Relaxed structures: P-3m1 MgBr2(0001) on R-3m RbLaSe2(10-14)

10 cells of MgBr2(0001) on 3 of RbLaSe2(10-14), with [5-4-10] along [3-2-1-1]; the film is strained by +3.0% and −3.9% in the plane and +0.8% along its normal. The learned potential PET-MAD placed the film on the substrate, for up to three pairs of terminations. DFT then relaxed up to 6 Å on each side of the interface, with the rest of the substrate held and the rest of the film rigid, and the same atoms of each slab alone.

The interface (60 Br, 18 La, 30 Mg, 18 Rb and 36 Se atoms), relaxed in r2SCAN+rVV10:
162
Lattice="4.4428 9.4079 0 -8.8856 9.4079 0 0 0 50.4" pbc="T T F"
Se 0 1.649 7.564
Rb -6.661 8.343 7.643
Rb -2.219 8.343 7.643
Rb 2.224 8.343 7.643
Se -4.442 11.057 7.564
Se 0 11.057 7.564
La -2.223 3.541 7.945
La -6.666 12.949 7.945
La -2.223 12.949 7.945
Se -4.447 5.635 7.951
Se -0.004 5.635 7.951
Se -4.447 15.043 7.951
Se -2.224 3.689 10.848
Se -6.666 13.097 10.848
Se -2.224 13.097 10.848
Rb -0.001 1.017 10.95
La -4.446 5.773 10.94
La -0.003 5.773 10.94
Rb -4.444 10.425 10.95
Rb -0.001 10.425 10.95
La -4.446 15.181 10.94
Se -6.671 7.802 11.137
Se -2.228 7.802 11.137
Se 2.215 7.802 11.137
Se -4.443 5.765 13.98
Se 0 5.765 13.98
Se -4.443 15.173 13.98
Rb -2.221 3.114 14.174
La -6.664 7.818 14.174
La -2.221 7.818 14.174
La 2.221 7.818 14.174
Rb -6.664 12.522 14.174
Rb -2.221 12.522 14.174
Se 0 0.463 14.369
Se -4.443 9.87 14.369
Se 0 9.87 14.369
Se -6.664 7.863 17.205
Se -2.221 7.863 17.205
Se 2.221 7.863 17.205
La 0 0.508 17.4
Rb -4.443 5.212 17.4
Rb 0 5.212 17.4
La -4.443 9.916 17.4
La 0 9.916 17.4
Rb -4.443 14.62 17.4
Se -2.221 2.561 17.594
Se -6.664 11.969 17.594
Se -2.221 11.969 17.594
Se 0.002 0.52 20.438
Se -4.437 9.928 20.443
Se -0.001 9.928 20.442
La -2.221 2.546 20.644
Rb -6.659 7.303 20.595
Rb -2.219 7.3 20.611
Rb 2.22 7.299 20.59
La -6.66 11.956 20.639
La -2.219 11.957 20.648
Se -4.438 14.037 20.747
Se 0 4.622 20.753
Se 0.002 14.035 20.758
Se -2.222 2.692 23.648
Se -6.642 12.106 23.637
La -4.445 4.791 23.673
La 0.006 4.772 23.668
Se -2.219 12.122 23.661
La -4.443 14.212 23.66
Se 2.209 6.713 23.926
Se -2.223 16.136 23.939
Se -2.21 6.693 23.968
Rb -8.876 9.416 23.962
Rb -4.44 9.425 24.005
Rb 0.008 9.408 23.98
Br 1.104 3.338 27.283
Br -2.432 4.271 27.316
Br 0.235 7.084 27.311
Br -3.319 8.048 27.327
Br -6.863 8.979 27.279
Br 2.898 9.894 27.29
Br -0.644 10.839 27.319
Br -4.202 11.783 27.286
Br -1.503 14.58 27.327
Br -5.053 15.517 27.304
Mg -0.949 2.695 28.814
Mg 1.725 5.507 28.799
Mg -1.828 6.45 28.816
Mg -5.378 7.391 28.813
Mg 0.827 9.253 28.831
Mg -2.729 10.205 28.832
Mg -6.279 11.155 28.791
Mg -3.596 13.964 28.831
Mg -4.489 17.73 28.8
Mg -0.043 13.036 28.853
Br -0.347 4.87 30.322
Br -3.898 5.822 30.336
Br 2.33 7.682 30.311
Br -1.243 8.63 30.337
Br -4.813 9.584 30.323
Br -8.353 10.514 30.298
Br 1.433 11.44 30.327
Br -2.131 12.38 30.334
Br -5.69 13.325 30.308
Br -3.003 16.166 30.315
Br 1.107 3.21 33.555
Br -2.447 4.151 33.555
Br 0.219 6.973 33.555
Br -3.335 7.914 33.555
Br -6.889 8.854 33.555
Br 2.885 9.795 33.555
Br -0.67 10.736 33.555
Br -4.224 11.677 33.555
Br -1.558 14.499 33.555
Br -5.112 15.44 33.555
Mg -0.966 2.578 35.06
Mg 1.7 5.401 35.06
Mg -1.854 6.341 35.06
Mg -5.409 7.282 35.06
Mg 0.811 9.164 35.06
Mg -2.743 10.105 35.06
Mg -6.297 11.045 35.06
Mg -0.077 12.927 35.06
Mg -3.631 13.868 35.06
Mg -4.52 17.631 35.06
Br -0.373 4.77 36.565
Br -3.928 5.71 36.565
Br 2.292 7.592 36.565
Br -1.262 8.533 36.565
Br -4.816 9.474 36.565
Br -8.37 10.415 36.565
Br 1.404 11.355 36.565
Br -2.151 12.296 36.565
Br -5.705 13.237 36.565
Br -3.039 16.059 36.565
Br 1.102 3.161 39.855
Br -2.452 4.101 39.855
Br 0.213 6.924 39.855
Br -3.341 7.864 39.855
Br -6.895 8.805 39.855
Br 2.879 9.746 39.855
Br -0.675 10.687 39.855
Br -4.229 11.628 39.855
Br -1.564 14.45 39.855
Br -5.118 15.391 39.855
Mg -0.97 2.526 41.361
Mg 1.696 5.348 41.361
Mg -1.858 6.289 41.361
Mg -5.413 7.23 41.361
Mg 0.807 9.111 41.361
Mg -2.747 10.052 41.361
Mg -6.301 10.993 41.361
Mg -0.081 12.874 41.361
Mg -3.636 13.815 41.361
Mg -4.524 17.578 41.361
Br -0.381 4.711 42.873
Br -3.935 5.652 42.873
Br 2.284 7.534 42.873
Br -1.27 8.475 42.873
Br -4.824 9.415 42.873
Br -8.378 10.356 42.873
Br 1.396 11.297 42.873
Br -2.158 12.238 42.873
Br -5.713 13.178 42.873
Br -3.047 16.001 42.873

The strained slab of P-3m1 MgBr2(0001) alone (60 Br and 30 Mg atoms), relaxed in r2SCAN+rVV10:
90
Lattice="4.4428 9.4079 0 -8.8856 9.4079 0 0 0 28.8" pbc="T T F"
Br 1.146 3.319 6.615
Br -2.409 4.262 6.615
Br 0.258 7.081 6.614
Br -3.297 8.025 6.614
Br -6.852 8.965 6.615
Br 2.926 9.903 6.615
Br -0.63 10.846 6.615
Br -4.184 11.788 6.614
Br -1.521 14.611 6.615
Br -5.074 15.549 6.614
Mg -0.93 2.686 8.127
Mg 1.736 5.507 8.128
Mg -1.818 6.451 8.128
Mg -5.371 7.39 8.128
Mg 0.849 9.271 8.126
Mg -2.706 10.213 8.127
Mg -6.259 11.153 8.127
Mg -0.04 13.036 8.124
Mg -3.595 13.976 8.128
Mg -4.483 17.736 8.126
Br -0.338 4.868 9.63
Br -3.892 5.811 9.63
Br 2.33 7.689 9.63
Br -1.224 8.634 9.632
Br -4.779 9.573 9.631
Br -8.333 10.512 9.629
Br 1.44 11.453 9.629
Br -2.113 12.395 9.63
Br -5.668 13.335 9.631
Br -3.002 16.157 9.631
Br 1.114 3.196 12.868
Br -2.44 4.136 12.868
Br 0.226 6.959 12.868
Br -3.329 7.899 12.868
Br -6.883 8.84 12.868
Br 2.891 9.781 12.868
Br -0.663 10.722 12.868
Br -4.217 11.663 12.868
Br -1.552 14.485 12.868
Br -5.106 15.426 12.868
Mg -0.959 2.564 14.374
Mg 1.706 5.386 14.374
Mg -1.848 6.327 14.374
Mg -5.402 7.268 14.374
Mg 0.818 9.15 14.374
Mg -2.736 10.09 14.374
Mg -6.29 11.031 14.374
Mg -0.071 12.913 14.374
Mg -3.625 13.854 14.374
Mg -4.513 17.617 14.374
Br -0.367 4.755 15.879
Br -3.921 5.696 15.879
Br 2.299 7.578 15.879
Br -1.256 8.519 15.879
Br -4.81 9.46 15.879
Br -8.364 10.4 15.879
Br 1.41 11.341 15.879
Br -2.144 12.282 15.879
Br -5.698 13.223 15.879
Br -3.033 16.045 15.879
Br 1.108 3.146 19.169
Br -2.446 4.087 19.169
Br 0.22 6.91 19.169
Br -3.334 7.85 19.169
Br -6.889 8.791 19.169
Br 2.886 9.732 19.169
Br -0.669 10.673 19.169
Br -4.223 11.614 19.169
Br -1.557 14.436 19.169
Br -5.112 15.377 19.169
Mg -0.963 2.511 20.674
Mg 1.702 5.334 20.674
Mg -1.852 6.275 20.674
Mg -5.406 7.215 20.674
Mg 0.814 9.097 20.674
Mg -2.741 10.038 20.674
Mg -6.295 10.979 20.674
Mg -0.075 12.86 20.674
Mg -3.629 13.801 20.674
Mg -4.518 17.564 20.674
Br -0.375 4.697 22.186
Br -3.929 5.638 22.186
Br 2.291 7.52 22.186
Br -1.263 8.46 22.186
Br -4.818 9.401 22.186
Br -8.372 10.342 22.186
Br 1.402 11.283 22.186
Br -2.152 12.223 22.186
Br -5.706 13.164 22.186
Br -3.04 15.987 22.186
